Relaxed surfaces of MgZn3Li4N4 (P-43m)

Miller indices refer to the conventional cell with roughly a = 4.9 Å. A slab's termination, or an adsorbate's site, needn't be the most stable one. Unless it was free, the lattice is the bulk crystal's, which may come from another functional.

A (111) slab (16 Li, 4 Mg, 16 N and 12 Zn atoms), relaxed in r2SCAN with the first 24 atoms held:
48
Lattice="6.9079 0 0 3.4539 5.9824 0 0 0 24.1905" pbc="T T F"
Li 1.727 0.997 9.98
Li 5.181 0.997 9.98
Li 3.454 3.988 9.98
Li 6.908 3.988 9.98
N 3.454 1.994 10.677
N 6.908 1.986 10.688
N 5.174 4.989 10.688
N 8.642 4.989 10.688
Mg 0 0 11.39
Zn 3.454 0 11.39
Zn 1.727 2.991 11.39
Zn 5.181 2.991 11.39
Li 3.454 1.994 12.8
Li 6.908 1.994 12.8
Li 5.181 4.985 12.8
Li 8.635 4.985 12.8
N 0 0 13.497
N 5.188 2.995 13.508
N 8.628 2.995 13.508
N 6.908 5.974 13.508
Zn 1.727 0.997 14.21
Zn 5.181 0.997 14.21
Zn 3.454 3.988 14.21
Mg 6.908 3.988 14.21
Li 5.228 3.018 7.026
Li 8.588 3.018 7.026
Li 6.908 5.928 7.026
Li 0 0 7.064
N 1.721 0.994 7.885
N 5.187 0.994 7.885
N 3.454 3.995 7.885
N 6.908 3.988 7.882
Mg 3.454 1.994 8.502
Zn 6.908 1.981 8.483
Zn 5.169 4.992 8.483
Zn 8.647 4.992 8.483
Li 0 0 15.609
Li 3.454 0.083 15.622
Li 1.799 2.95 15.622
Li 5.109 2.95 15.622
N 1.737 1.003 16.439
N 5.171 1.003 16.439
N 3.454 3.977 16.439
N 6.908 3.988 16.381
Zn 6.908 1.997 16.922
Zn 5.184 4.984 16.922
Zn 8.632 4.984 16.922
Mg 3.454 1.994 17.214

A (110) slab (12 Li, 3 Mg, 12 N and 9 Zn atoms), relaxed in r2SCAN:
36
Lattice="4.8846 0 0 0 6.9079 0 0 0 24.6818" pbc="T T F"
Li 4.837 5.108 6.836
N 1.191 3.716 7.072
Li 2.516 2.28 7.332
Zn 2.426 4.705 7.87
Mg 0.064 3.4 8.753
N 3.676 1.754 8.883
N 3.814 5.364 8.874
Li 2.497 0.137 8.995
Zn 4.781 0.182 9.114
Zn 2.486 2.028 10.478
N 1.227 0.081 10.6
N 1.161 3.558 10.64
Zn 2.396 5.206 10.647
Li 4.876 5.175 10.56
Li 0.041 1.891 10.711
Mg 4.853 0.053 12.341
Li 2.421 0.241 12.341
N 3.66 1.839 12.341
Li 2.365 3.492 12.341
Zn 4.82 3.581 12.341
N 3.622 5.278 12.341
Li 0.041 1.891 13.97
N 1.161 3.558 14.041
Zn 2.396 5.206 14.035
N 1.227 0.081 14.082
Li 4.876 5.175 14.122
Zn 2.486 2.028 14.204
Zn 4.781 0.182 15.568
Li 2.497 0.137 15.687
N 3.676 1.754 15.798
N 3.814 5.364 15.808
Mg 0.064 3.4 15.929
Zn 2.426 4.705 16.811
Li 2.516 2.28 17.35
N 1.191 3.716 17.61
Li 4.837 5.108 17.846

A (221) slab (28 Li, 7 Mg, 28 N and 21 Zn atoms), relaxed in r2SCAN with the first 32 atoms held:
84
Lattice="6.9079 0 0 3.4539 10.3618 0 0 0 25.7174" pbc="T T F"
N 1.734 2.307 10.825
N 5.174 2.307 10.825
Mg 3.454 3.454 11.231
Zn 6.908 3.454 11.231
Li 5.181 8.635 11.231
Li 8.635 8.635 11.231
N 3.454 9.779 11.643
N 6.908 9.784 11.629
Zn 1.727 0.576 12.045
Zn 5.181 0.576 12.045
Li 3.454 5.757 12.045
Li 6.908 5.757 12.045
N 5.174 6.913 12.453
N 8.642 6.913 12.453
Li 1.727 2.878 12.859
Li 5.181 2.878 12.859
Mg 3.454 8.059 12.859
Zn 6.908 8.059 12.859
N 3.454 4.027 13.258
N 6.908 4.023 13.271
Li 0 0 13.673
Li 3.454 0 13.673
Zn 1.727 5.181 13.673
Zn 5.181 5.181 13.673
N 1.72 1.156 14.082
N 5.188 1.156 14.082
Zn 3.454 2.303 14.487
Mg 6.908 2.303 14.487
Li 5.181 7.484 14.487
Li 8.635 7.484 14.487
N 3.454 8.633 14.886
N 6.908 8.628 14.899
Li 3.454 2.005 6.961
Li 6.908 2.005 6.999
N 1.725 3.316 7.607
N 5.183 3.316 7.607
Mg 6.908 4.306 7.904
Li 5.132 9.691 7.854
Li 8.684 9.691 7.854
Zn 3.454 4.127 7.96
N 3.454 0.522 8.383
N 6.908 0.512 8.386
Li 3.454 6.983 8.642
Zn 1.74 1.622 8.722
Zn 5.168 1.622 8.722
Li 6.908 7.02 8.712
N 5.187 8.06 9.224
N 8.629 8.06 9.224
Li 1.713 3.987 9.586
Li 5.195 3.987 9.586
Zn 3.454 9.187 9.56
Mg 6.908 9.222 9.57
N 6.908 5.162 9.912
N 3.454 5.147 9.975
Zn 5.165 6.328 10.278
Zn 8.651 6.328 10.278
Li 6.908 1.148 10.377
Li 3.454 1.161 10.381
Zn 5.18 9.763 15.2
Zn 8.636 9.763 15.2
Li 3.454 4.696 15.27
Li 6.908 4.701 15.262
N 5.185 5.741 15.832
N 8.631 5.741 15.832
Li 1.799 1.648 16.088
Li 5.109 1.648 16.088
Zn 3.454 6.896 16.275
Mg 6.908 6.924 16.286
N 6.908 2.889 16.534
N 3.454 2.885 16.589
Zn 1.726 3.947 16.731
Zn 5.182 3.947 16.731
Li 3.454 9.257 16.852
Li 6.908 9.347 16.855
N 1.736 0.136 17.388
N 5.171 0.136 17.388
Zn 6.908 1.149 17.581
Mg 3.454 1.231 17.857
N 3.454 7.684 18.172
N 6.908 7.711 18.184
Li 5.125 6.446 18.287
Li 8.691 6.446 18.287
Zn 5.188 8.732 18.372
Zn 8.628 8.732 18.372

A (211) slab (24 Li, 6 Mg, 24 N and 18 Zn atoms), relaxed in r2SCAN with the first 24 atoms held:
72
Lattice="6.9079 0 0 0 8.4604 0 0 0 25.2878" pbc="T T F"
Zn 1.727 2.82 11.148
Zn 5.181 2.82 11.148
Li 1.727 7.05 11.148
Li 5.181 7.05 11.148
N 1.72 4.938 11.152
N 5.188 4.938 11.152
Li 0 1.41 12.145
Li 3.454 1.41 12.145
Mg 0 5.64 12.145
Zn 3.454 5.64 12.145
N 0 7.747 12.145
N 3.454 7.758 12.137
Zn 1.727 0 13.142
Zn 5.181 0 13.142
N 1.734 2.118 13.146
N 5.174 2.118 13.146
Li 1.727 4.23 13.142
Li 5.181 4.23 13.142
Zn 0 2.82 14.139
Mg 3.454 2.82 14.139
N 0 4.938 14.131
N 3.454 4.927 14.139
Li 0 7.05 14.139
Li 3.454 7.05 14.139
Li 1.641 4.438 6.94
Li 5.267 4.438 6.94
N 1.714 2.217 7.155
N 5.194 2.217 7.155
Zn 3.454 2.921 7.387
Zn 1.713 0.433 7.525
Zn 5.195 0.433 7.525
Mg 0 2.829 7.942
Li 3.454 6.802 7.957
N 0 4.898 8.133
N 3.454 4.874 8.052
Li 0 6.842 8.102
N 1.74 7.675 8.981
N 5.168 7.675 8.981
Li 1.942 2.012 9.148
Li 4.966 2.012 9.148
Zn 1.736 5.495 9.111
Zn 5.172 5.495 9.111
Zn 0 0.117 10.036
Mg 3.454 0.028 10.06
N 0 2.152 10.093
Li 3.454 4.117 10.054
Li 0 4.183 10.108
N 3.454 2.096 10.299
N 1.724 7.752 15.08
N 5.184 7.752 15.08
Li 1.771 1.25 15.219
Li 5.137 1.25 15.219
Zn 1.733 5.728 15.174
Zn 5.175 5.728 15.174
Li 0 4.329 16.078
Li 3.454 4.287 16.07
N 3.454 2.17 16.222
N 0 2.038 16.308
Zn 3.454 8.07 16.263
Mg 0 8.228 16.285
Zn 1.699 2.969 16.904
Zn 5.209 2.969 16.904
N 1.708 4.914 17.116
N 5.2 4.914 17.116
Zn 0 5.913 17.821
Mg 3.454 5.828 17.872
Li 3.454 1.202 17.999
Li 0 1.193 18.234
N 3.454 7.806 18.213
N 0 7.791 18.272
Li 1.731 7.711 18.886
Li 5.177 7.711 18.886

A (110) slab (24 Li, 6 Mg, 24 N and 18 Zn atoms), relaxed in r2SCAN with the first 36 atoms held:
72
Lattice="6.9079 0 0 0 9.7692 0 0 0 24.6959" pbc="T T F"
Li 1.727 0 10.621
Li 5.181 0 10.621
Zn 1.727 2.442 10.621
Zn 5.181 2.442 10.621
N 0 3.668 10.628
N 3.454 3.668 10.614
Li 1.727 4.885 10.621
Li 5.181 4.885 10.621
Zn 1.727 7.327 10.621
Zn 5.181 7.327 10.621
N 0 8.553 10.628
N 3.454 8.553 10.614
Mg 0 0 12.348
Zn 3.454 0 12.348
N 1.72 1.216 12.348
N 5.188 1.216 12.348
Li 0 2.442 12.348
Li 3.454 2.442 12.348
Mg 0 4.885 12.348
Zn 3.454 4.885 12.348
N 1.72 6.101 12.348
N 5.188 6.101 12.348
Li 0 7.327 12.348
Li 3.454 7.327 12.348
Li 1.727 0 14.075
Li 5.181 0 14.075
Zn 1.727 2.442 14.075
Zn 5.181 2.442 14.075
N 0 3.668 14.068
N 3.454 3.668 14.082
Li 1.727 4.885 14.075
Li 5.181 4.885 14.075
Zn 1.727 7.327 14.075
Zn 5.181 7.327 14.075
N 0 8.553 14.068
N 3.454 8.553 14.082
Li 1.62 0.202 7.039
Li 5.288 0.202 7.039
Zn 1.722 7.597 7.3
Zn 5.186 7.597 7.3
N 3.454 8.505 7.263
N 0 8.579 7.262
Li 0 2.38 8.826
Zn 0 0.054 8.916
N 1.736 1.224 8.932
N 5.172 1.224 8.932
Li 3.454 2.304 8.886
Mg 3.454 4.989 8.915
N 1.723 6.101 8.887
N 5.185 6.101 8.887
Li 0 7.432 8.918
Li 3.454 7.357 8.924
Mg 3.454 9.764 8.863
Zn 0 5.109 9.06
Zn 0 0.224 15.636
Mg 3.454 0.105 15.781
N 1.723 1.217 15.809
N 5.185 1.217 15.809
Li 0 2.547 15.777
Li 3.454 2.473 15.772
Zn 0 4.939 15.78
Mg 3.454 4.879 15.833
N 1.736 6.109 15.764
N 5.172 6.109 15.764
Li 3.454 7.189 15.81
Li 0 7.264 15.87
Zn 1.722 2.712 17.396
Zn 5.186 2.712 17.396
N 3.454 3.62 17.433
N 0 3.694 17.434
Li 1.62 5.087 17.657
Li 5.288 5.087 17.657
